Relaxed surfaces of SbTa3O9 (P21/m)

Miller indices refer to the conventional cell with roughly a = 5.3 Å, b = 7.5 Å, c = 8.2 Å, beta = 92.3°. A slab's termination, or an adsorbate's site, needn't be the most stable one. Unless it was free, the lattice is the bulk crystal's, which may come from another functional.

A (001) slab (36 O, 4 Sb and 12 Ta atoms), relaxed in r2SCAN:
52
Lattice="5.5616 0 0 0 7.7379 0 0 0 31.2931" pbc="T T F"
O 2.523 4.22 7.224
O 2.523 7.387 7.224
Sb 3.686 5.803 7.291
O 1.939 1.934 8.692
Ta 2.177 0.085 9.101
Ta 2.177 3.784 9.101
O 2.918 5.803 9.143
O 0.529 4.173 9.804
O 0.529 7.434 9.804
O 3.473 0.356 10.394
O 3.473 3.513 10.394
Ta 5.044 0.006 11.516
O 5.476 1.934 11.498
Ta 5.044 3.863 11.516
O 4.742 5.803 11.616
O 1.165 4.182 12.581
O 1.165 7.425 12.581
O 3.969 0.329 13.148
O 3.969 3.539 13.148
Ta 2.315 3.884 13.984
Ta 2.315 7.722 13.984
O 1.795 1.934 14.148
O 2.822 5.803 14.34
Sb 0.014 1.934 15.268
O 0.803 3.94 15.4
O 0.803 7.667 15.4
O 3.297 0.071 15.893
O 3.297 3.798 15.893
Sb 4.086 5.803 16.025
O 1.277 1.934 16.953
O 2.304 5.803 17.145
Ta 1.784 0.015 17.309
Ta 1.784 3.853 17.309
O 0.13 4.198 18.145
O 0.13 7.408 18.145
O 2.934 0.313 18.712
O 2.934 3.556 18.712
O 4.919 1.934 19.677
Ta 4.617 3.875 19.777
O 4.184 5.803 19.795
Ta 4.617 7.732 19.777
O 0.626 4.225 20.899
O 0.626 7.382 20.899
O 3.57 0.304 21.489
O 3.57 3.565 21.489
O 1.181 1.934 22.15
Ta 1.922 3.954 22.192
Ta 1.922 7.653 22.192
O 2.16 5.803 22.601
Sb 0.413 1.934 24.002
O 1.576 0.351 24.07
O 1.576 3.518 24.07

A (102) slab (72 O, 8 Sb and 24 Ta atoms), relaxed in r2SCAN:
104
Lattice="7.7379 0 0 0 14.3252 0 0 0 27.4067" pbc="T T F"
O 4.191 4.762 7.294
O 7.416 4.762 7.294
O 4.295 13.741 7.257
O 7.312 13.741 7.257
O 1.934 6.232 7.925
Sb 5.803 3.971 8.124
O 4.064 8.095 8.07
O 7.543 8.095 8.07
Ta 0.098 6.277 8.435
Ta 3.771 6.277 8.435
O 5.803 10.074 8.692
O 5.803 5.895 8.849
Ta 3.928 13.573 8.923
Ta 7.679 13.573 8.923
O 1.934 14.079 8.851
Sb 1.934 1.784 8.988
O 1.934 9.557 9.029
Ta 3.911 9.776 9.087
Ta 7.696 9.776 9.087
O 0.272 11.66 9.159
O 3.597 11.66 9.159
O 3.906 1.245 9.498
O 7.701 1.245 9.498
O 5.803 13.367 9.707
O 0.361 5.874 10.211
O 3.508 5.874 10.211
O 4.211 9.226 10.828
O 7.396 9.226 10.828
O 1.934 1.725 11.061
O 4.182 3.339 11.39
O 7.425 3.339 11.39
O 0.092 13.795 11.394
O 3.777 13.795 11.394
Ta 0.02 1.455 11.636
Ta 3.849 1.455 11.636
Sb 5.803 13.228 11.747
O 5.803 0.999 11.778
O 5.803 5.537 11.896
Ta 3.881 5.122 12.032
Ta 7.726 5.122 12.032
Sb 1.934 11.619 12.121
O 1.934 4.88 12.244
O 1.934 9.49 12.425
O 0.34 7.098 12.704
O 3.529 7.098 12.704
Ta 0.031 8.873 12.696
Ta 3.838 8.873 12.696
O 3.936 11.113 12.787
O 7.671 11.113 12.787
O 5.803 8.694 13.195
O 0.311 1.432 13.463
O 3.558 1.432 13.463
O 4.18 4.679 13.943
O 7.427 4.679 13.943
O 1.934 11.743 14.212
O 0.067 9.324 14.62
O 3.802 9.324 14.62
Ta 3.9 11.564 14.711
Ta 7.707 11.564 14.711
O 4.209 13.339 14.703
O 7.397 13.339 14.703
O 5.803 10.947 14.982
O 5.803 1.231 15.162
Sb 5.803 8.818 15.285
Ta 0.012 0.99 15.374
Ta 3.857 0.99 15.374
O 1.934 0.574 15.511
O 1.934 5.112 15.629
Sb 1.934 7.209 15.659
Ta 3.889 4.656 15.77
Ta 7.718 4.656 15.77
O 0.313 2.773 16.017
O 3.556 2.773 16.017
O 3.961 6.642 16.013
O 7.646 6.642 16.013
O 5.803 4.387 16.345
O 0.342 11.211 16.579
O 3.527 11.211 16.579
O 4.23 0.238 17.196
O 7.377 0.238 17.196
O 1.934 7.07 17.7
O 0.037 4.867 17.908
O 3.832 4.867 17.908
O 4.141 8.777 18.248
O 7.466 8.777 18.248
Ta 0.042 10.661 18.32
Ta 3.827 10.661 18.32
Sb 5.803 4.328 18.419
O 5.803 10.88 18.377
Ta 0.059 6.864 18.484
Ta 3.81 6.864 18.484
O 1.934 0.217 18.558
O 5.803 6.358 18.556
O 1.934 10.363 18.715
Ta 3.967 14.16 18.972
Ta 7.64 14.16 18.972
Sb 1.934 2.14 19.283
O 0.195 12.341 19.337
O 3.674 12.341 19.337
O 5.803 14.205 19.482
O 0.322 1.35 20.113
O 3.547 1.35 20.113
O 0.426 6.696 20.149
O 3.443 6.696 20.149

A (001) slab (54 O, 6 Sb and 18 Ta atoms), relaxed in r2SCAN with the first 32 atoms held:
78
Lattice="5.5616 0 0 0 7.7379 0 0 0 39.6837" pbc="T T F"
Sb 0.043 1.934 15.293
O 0.803 3.926 15.452
O 0.803 7.681 15.452
O 3.296 0.057 15.841
O 3.296 3.812 15.841
Sb 4.056 5.803 16
O 1.285 1.934 16.973
O 2.295 5.803 17.121
Ta 1.777 0.009 17.314
Ta 1.777 3.859 17.314
O 0.209 4.174 18.26
O 0.209 7.433 18.26
O 3.037 0.301 18.629
O 3.037 3.568 18.629
Ta 4.587 0 19.842
O 4.93 1.934 19.813
Ta 4.587 3.869 19.842
O 4.243 5.803 19.87
O 0.575 4.17 21.054
O 0.575 7.437 21.054
O 3.402 0.305 21.424
O 3.402 3.564 21.424
Ta 1.835 3.878 22.37
Ta 1.835 7.728 22.37
O 1.317 1.934 22.562
O 2.326 5.803 22.711
Sb 5.117 1.934 23.684
O 0.316 3.926 23.843
O 0.316 7.681 23.843
O 2.808 0.057 24.231
O 2.808 3.812 24.231
Sb 3.568 5.803 24.39
O 2.531 4.218 7.185
O 2.531 7.389 7.185
Sb 3.692 5.803 7.254
O 1.93 1.934 8.652
Ta 2.186 0.087 9.063
Ta 2.186 3.782 9.063
O 2.919 5.803 9.104
O 0.548 4.177 9.791
O 0.548 7.43 9.791
O 3.488 0.363 10.343
O 3.488 3.506 10.343
Ta 5.053 0.004 11.485
O 5.479 1.934 11.469
Ta 5.053 3.865 11.485
O 4.734 5.803 11.576
O 1.12 4.181 12.61
O 1.12 7.425 12.61
O 3.932 0.333 13.092
O 3.932 3.536 13.092
Ta 2.323 3.878 13.977
Ta 2.323 7.729 13.977
O 1.796 1.934 14.155
O 2.815 5.803 14.31
O 0.797 1.934 25.374
O 1.815 5.803 25.529
Ta 1.289 0.009 25.707
Ta 1.289 3.86 25.707
O 5.241 4.202 26.592
O 5.241 7.405 26.592
O 2.492 0.312 27.074
O 2.492 3.556 27.074
O 4.44 1.934 28.108
Ta 4.121 3.873 28.199
O 3.695 5.803 28.215
Ta 4.121 7.734 28.199
O 0.124 4.232 29.34
O 0.124 7.375 29.34
O 3.064 0.308 29.892
O 3.064 3.561 29.892
O 0.693 1.934 30.579
Ta 1.425 3.956 30.62
Ta 1.425 7.651 30.62
O 1.682 5.803 31.031
Sb 5.482 1.934 32.429
O 1.08 0.349 32.499
O 1.08 3.52 32.499
